Relaxed structures: PdSe6I2

In a sheet of PdSe6I2, one Se atom in 24 (site 2 of 3) was replaced by As or Bi. All runs used one cell of 36 atoms, in which the atoms and the in-plane lattice relaxed.

A sheet of PdSe6I2, relaxed in r2SCAN+D3(BJ):
36
Lattice="8.6246 9.3967 0 -9.2868 7.8211 0 0 0 17.2354" pbc="T T F"
I -7.746 7.728 6.482
I -3.269 8.121 6.482
I 1.209 8.515 6.482
I 5.687 8.909 6.482
Se -4.364 4.906 6.66
Se 0.114 5.3 6.66
Se 4.592 5.694 6.66
Se -0.217 13.909 6.66
Se -0.69 3.135 6.916
Se -5.499 11.35 6.916
Se -1.021 11.744 6.916
Se 3.456 12.137 6.916
Se -5.506 5.906 8.53
Se -1.029 6.3 8.53
Se 3.449 6.694 8.53
Se -1.36 14.909 8.53
Pd 0 0 8.618
Pd -4.809 8.215 8.618
Pd -0.331 8.609 8.618
Pd 4.147 9.003 8.618
Se 0.697 2.309 8.706
Se -4.112 10.524 8.706
Se 0.366 10.918 8.706
Se 4.844 11.312 8.706
Se -4.119 5.08 10.319
Se 0.359 5.474 10.319
Se 4.837 5.868 10.319
Se 0.028 14.083 10.319
Se -0.445 3.309 10.575
Se -5.254 11.524 10.575
Se -0.776 11.918 10.575
Se 3.701 12.312 10.575
I -6.349 8.309 10.753
I -1.872 8.703 10.753
I 2.606 9.096 10.753
I 7.084 9.49 10.753

A sheet of PdSe6I2, relaxed in rVV10:
36
Lattice="8.5383 9.5378 0 -9.2075 7.9511 0 0 0 17.2354" pbc="T T F"
I -7.675 7.828 6.423
I -3.238 8.225 6.423
I 1.198 8.621 6.423
I 5.635 9.018 6.423
Se -4.33 4.996 6.609
Se 0.107 5.392 6.609
Se 4.543 5.789 6.609
Se -0.228 14.137 6.609
Se -0.67 3.168 6.875
Se -5.441 11.516 6.875
Se -1.004 11.912 6.875
Se 3.432 12.309 6.875
Se -5.522 6.012 8.513
Se -1.086 6.409 8.513
Se 3.35 6.806 8.513
Se -1.421 15.153 8.513
Pd 0 0 8.618
Pd -4.771 8.348 8.618
Pd -0.335 8.744 8.618
Pd 4.102 9.141 8.618
Se 0.751 2.336 8.722
Se -4.02 10.683 8.722
Se 0.417 11.08 8.722
Se 4.853 11.477 8.722
Se -4.101 5.18 10.361
Se 0.335 5.576 10.361
Se 4.771 5.973 10.361
Se 0 14.321 10.361
Se -0.441 3.352 10.627
Se -5.212 11.7 10.627
Se -0.776 12.097 10.627
Se 3.66 12.493 10.627
I -6.304 8.471 10.812
I -1.867 8.868 10.812
I 2.569 9.264 10.812
I 7.006 9.661 10.812

As substituting for Se (site 2 of 3) in a sheet of PdSe6I2, 1 in 24, spin-polarized, relaxed in r2SCAN+D3(BJ):
36
Lattice="8.6705 9.4896 0 -9.2029 7.7849 0 0 0 17.2354" pbc="T T F"
I -3.225 8.118 6.445
I -7.675 7.657 6.494
I 1.267 8.591 6.498
I 5.724 8.947 6.467
Se -4.348 4.879 6.646
As 0.321 5.312 6.697
Se 4.605 5.747 6.661
Se -0.13 13.942 6.677
Se -0.638 3.153 6.9
Se -5.44 11.378 6.922
Se -0.947 11.785 6.949
Se 3.519 12.209 6.918
Se -5.451 5.899 8.529
Se -1.002 6.347 8.466
Se 3.494 6.765 8.542
Pd -4.74 8.209 8.603
Pd -0.285 8.659 8.635
Pd 4.212 9.068 8.618
Se -1.254 14.949 8.552
Pd -0.542 17.255 8.634
Se 0.692 2.279 8.716
Se -4.036 10.516 8.695
Se 0.443 10.957 8.737
Se 4.929 11.373 8.689
Se 0.416 5.443 10.229
Se -4.039 5.056 10.299
Se 4.876 5.9 10.321
Se 0.137 14.126 10.335
Se -0.452 3.324 10.556
Se -5.15 11.53 10.575
Se -0.684 11.965 10.609
Se 3.812 12.39 10.566
I -6.27 8.309 10.744
I -1.811 8.78 10.771
I 2.691 9.167 10.767
I 7.132 9.593 10.775

As substituting for Se (site 2 of 3) in a sheet of PdSe6I2, 1 in 24, spin-polarized, relaxed in rVV10:
36
Lattice="8.5897 9.6608 0 -9.0862 7.8971 0 0 0 17.2354" pbc="T T F"
I -7.584 7.73 6.436
I -3.174 8.228 6.389
I 1.269 8.701 6.42
I 5.669 9.079 6.402
Se -4.285 4.972 6.597
As 0.366 5.397 6.647
Se 4.555 5.87 6.618
Se -0.113 14.172 6.615
Se -0.583 3.199 6.848
Se -5.368 11.562 6.895
Se -0.91 11.958 6.893
Se 3.518 12.42 6.875
Se -1.011 6.442 8.443
Se -5.436 6.01 8.516
Se 3.397 6.91 8.533
Se -1.282 15.194 8.529
Pd -4.672 8.346 8.61
Pd -0.26 8.786 8.623
Pd 4.177 9.236 8.618
Pd -0.511 17.523 8.64
Se -3.915 10.68 8.714
Se 0.515 11.115 8.735
Se 4.959 11.565 8.7
Se 0.746 2.289 8.75
Se -3.987 5.152 10.34
Se 0.397 5.528 10.304
Se 4.814 6.031 10.369
Se 0.144 14.357 10.364
Se -0.467 3.355 10.609
Se -5.065 11.716 10.638
Se -0.657 12.14 10.645
Se 3.796 12.604 10.614
I -6.185 8.473 10.815
I -1.773 8.939 10.821
I 2.673 9.369 10.83
I 7.061 9.772 10.843

Bi substituting for Se (site 2 of 3) in a sheet of PdSe6I2, 1 in 24, relaxed in r2SCAN+D3(BJ):
36
Lattice="8.5626 9.5728 0 -9.1082 7.8651 0 0 0 17.2354" pbc="T T F"
I 5.612 9.004 6.325
I -7.621 7.652 6.429
I 1.082 8.67 6.425
Se 4.604 5.786 6.469
I -3.195 8.216 6.515
Se -4.348 4.959 6.616
Se -0.2 14.039 6.681
Se -0.467 3.257 6.809
Se -5.402 11.521 6.841
Se 3.437 12.361 6.843
Se -0.996 11.882 7.01
Bi 1.096 5.502 7.271
Se -1.218 6.569 8.409
Se -5.442 5.954 8.527
Se -1.325 15.063 8.535
Se 0.656 2.221 8.588
Se 3.789 6.787 8.598
Pd -4.749 8.287 8.65
Pd 4.196 9.153 8.557
Pd 8.493 9.511 8.555
Se 4.853 11.502 8.585
Pd -0.363 8.815 8.669
Se -4.146 10.62 8.815
Se 0.435 11.101 8.789
Se 0.362 5.423 10.009
Se -4.025 5.086 10.274
Se 0.078 14.29 10.333
Se -0.516 3.267 10.437
Se 3.755 12.483 10.492
Se 4.82 5.812 10.669
I 2.681 9.238 10.717
I 7.046 9.748 10.741
Se -5.251 11.593 10.722
Se -0.692 12.116 10.651
I -6.281 8.308 10.788
I -1.743 8.941 10.892

Bi substituting for Se (site 2 of 3) in a sheet of PdSe6I2, 1 in 24, relaxed in rVV10:
36
Lattice="8.5448 9.7715 0 -9.0165 7.9634 0 0 0 17.2354" pbc="T T F"
I 5.586 9.137 6.256
Se 4.625 5.909 6.422
I -7.572 7.724 6.354
I -3.16 8.307 6.432
I 1.115 8.8 6.385
Se -4.313 5.038 6.548
Se -0.134 14.281 6.623
Se -0.509 3.312 6.799
Se -5.278 11.676 6.809
Se 3.471 12.585 6.79
Se -0.914 12.071 6.967
Bi 1.11 5.585 7.256
Se -1.234 6.697 8.429
Se -5.453 6.062 8.494
Pd 8.454 9.703 8.547
Se -1.305 15.323 8.514
Se 0.676 2.245 8.593
Se 3.781 6.925 8.613
Pd -4.688 8.416 8.634
Pd 4.207 9.33 8.559
Se 4.918 11.708 8.583
Pd -0.315 8.966 8.682
Se -3.995 10.767 8.829
Se 0.553 11.273 8.803
Se 0.389 5.505 10.067
Se -4 5.174 10.292
Se 0.137 14.55 10.365
Se -0.509 3.308 10.507
Se 3.78 12.717 10.528
Se 4.825 5.93 10.731
Se -0.618 12.324 10.698
I -6.216 8.473 10.826
I 2.716 9.453 10.787
I 7.033 9.952 10.802
Se -5.165 11.761 10.767
I -1.709 9.145 10.946
